Relaxed structures: Pt(111) on ZrSiO4(100) (zircon structure)

The metal film is strained to fit the substrate, and the learned potential PET-MAD placed it. DFT then relaxed the substrate's upper half and the film's two nearest planes, with the rest of the film rigid.

The strained film alone (48 Pt atoms), relaxed in r2SCAN+rVV10:
48
Lattice="5.9825 0 0 0 13.2147 0 0 0 28.7777" pbc="T T F"
Pt 1.821 1.668 16.479
Pt 4.832 1.671 16.479
Pt 0.355 3.873 16.481
Pt 3.307 3.868 16.477
Pt 1.829 6.093 16.48
Pt 4.81 6.057 16.473
Pt 0.296 8.272 16.489
Pt 3.341 8.276 16.462
Pt 1.818 10.461 16.467
Pt 4.817 10.493 16.475
Pt 0.35 12.681 16.478
Pt 3.307 12.686 16.484
Pt 1.821 0.086 18.739
Pt 4.818 0.082 18.731
Pt 0.325 2.288 18.741
Pt 3.319 2.283 18.73
Pt 1.825 4.491 18.732
Pt 4.81 4.486 18.727
Pt 0.326 6.687 18.732
Pt 3.323 6.693 18.734
Pt 1.825 8.89 18.727
Pt 4.818 8.897 18.732
Pt 0.333 11.093 18.729
Pt 3.317 11.099 18.727
Pt 0.326 0.716 20.966
Pt 3.318 0.716 20.966
Pt 1.822 2.918 20.966
Pt 4.813 2.918 20.966
Pt 0.326 5.121 20.966
Pt 3.318 5.121 20.966
Pt 1.822 7.323 20.966
Pt 4.813 7.323 20.966
Pt 0.326 9.525 20.966
Pt 3.318 9.525 20.966
Pt 1.822 11.728 20.966
Pt 4.813 11.728 20.966
Pt 1.822 1.45 23.233
Pt 4.813 1.45 23.233
Pt 0.326 3.652 23.233
Pt 3.318 3.652 23.233
Pt 1.822 5.855 23.233
Pt 4.813 5.855 23.233
Pt 0.326 8.057 23.233
Pt 3.318 8.057 23.233
Pt 1.822 10.26 23.233
Pt 4.813 10.26 23.233
Pt 0.326 12.462 23.233
Pt 3.318 12.462 23.233

The substrate's slab alone (48 O, 12 Si and 12 Zr atoms), relaxed in r2SCAN+rVV10:
72
Lattice="5.9825 0 0 0 13.2147 0 0 0 28.7777" pbc="T T F"
O 2.499 1.651 5.501
O 3.483 4.954 5.5
O 2.499 8.258 5.501
O 3.483 11.562 5.5
O 4.843 0.46 6.547
O 4.842 2.841 6.546
O 1.14 3.763 6.546
O 1.141 6.144 6.547
O 4.843 7.068 6.547
O 4.842 9.449 6.546
O 1.14 10.371 6.546
O 1.141 12.751 6.547
Si 3.704 1.65 6.563
Si 2.279 4.953 6.563
Si 3.704 8.258 6.563
Si 2.279 11.561 6.563
Zr 0.819 1.65 6.723
Zr 5.163 4.954 6.722
Zr 0.819 8.258 6.723
Zr 5.163 11.561 6.722
O 2.723 1.651 7.91
O 3.261 4.954 7.909
O 2.723 8.258 7.91
O 3.261 11.562 7.909
O 0.336 1.653 8.768
O 5.646 4.955 8.768
O 0.336 8.26 8.768
O 5.646 11.562 8.768
O 4.164 0.434 9.986
Zr 2.243 1.652 9.986
Si 5.235 1.652 9.986
O 4.164 2.87 9.986
O 1.819 3.737 9.986
Si 0.748 4.956 9.986
Zr 3.739 4.956 9.986
O 1.819 6.174 9.986
O 4.164 7.041 9.986
Zr 2.243 8.259 9.986
Si 5.235 8.259 9.986
O 4.164 9.478 9.986
O 1.819 10.345 9.986
Si 0.748 11.563 9.986
Zr 3.739 11.563 9.986
O 1.819 12.781 9.986
O 0.337 1.652 11.204
O 5.645 4.956 11.204
O 0.337 8.259 11.204
O 5.645 11.563 11.204
O 2.724 1.651 12.06
O 3.259 4.956 12.06
O 2.724 8.259 12.06
O 3.259 11.564 12.06
Zr 0.819 1.65 13.249
Zr 5.164 4.953 13.25
Zr 0.819 8.257 13.249
Zr 5.164 11.56 13.25
O 4.842 0.46 13.425
Si 3.704 1.65 13.406
O 4.843 2.841 13.423
O 1.139 3.764 13.422
Si 2.279 4.953 13.407
O 1.141 6.144 13.424
O 4.842 7.067 13.425
Si 3.704 8.258 13.406
O 4.843 9.448 13.423
O 1.139 10.371 13.422
Si 2.279 11.56 13.407
O 1.141 12.751 13.424
O 2.499 1.649 14.469
O 3.484 4.951 14.47
O 2.499 8.257 14.469
O 3.484 11.558 14.47

The strained film alone (48 Pt atoms), relaxed in r2SCAN+rVV10:
48
Lattice="5.9825 0 0 0 13.2147 0 0 0 28.7777" pbc="T T F"
Pt 1.867 1.956 16.721
Pt 4.858 1.956 16.721
Pt 0.371 4.159 16.721
Pt 3.362 4.159 16.721
Pt 1.867 6.361 16.721
Pt 4.858 6.361 16.721
Pt 0.371 8.564 16.721
Pt 3.362 8.564 16.721
Pt 1.867 10.766 16.721
Pt 4.858 10.766 16.721
Pt 0.371 12.969 16.721
Pt 3.362 12.969 16.721
Pt 1.871 0.411 18.976
Pt 4.862 0.411 18.976
Pt 0.375 2.613 18.976
Pt 3.367 2.613 18.976
Pt 1.871 4.815 18.976
Pt 4.862 4.815 18.976
Pt 0.375 7.018 18.976
Pt 3.367 7.018 18.976
Pt 1.871 9.22 18.976
Pt 4.862 9.22 18.976
Pt 0.375 11.423 18.976
Pt 3.367 11.423 18.976
Pt 0.379 1.05 21.211
Pt 3.37 1.05 21.211
Pt 1.874 3.252 21.211
Pt 4.865 3.252 21.211
Pt 0.379 5.454 21.211
Pt 3.37 5.454 21.211
Pt 1.874 7.657 21.211
Pt 4.865 7.657 21.211
Pt 0.379 9.859 21.211
Pt 3.37 9.859 21.211
Pt 1.874 12.062 21.211
Pt 4.865 12.062 21.211
Pt 1.874 1.784 23.478
Pt 4.865 1.784 23.478
Pt 0.378 3.986 23.478
Pt 3.37 3.986 23.478
Pt 1.874 6.189 23.478
Pt 4.865 6.189 23.478
Pt 0.378 8.391 23.478
Pt 3.37 8.391 23.478
Pt 1.874 10.593 23.478
Pt 4.865 10.593 23.478
Pt 0.378 12.796 23.478
Pt 3.37 12.796 23.478
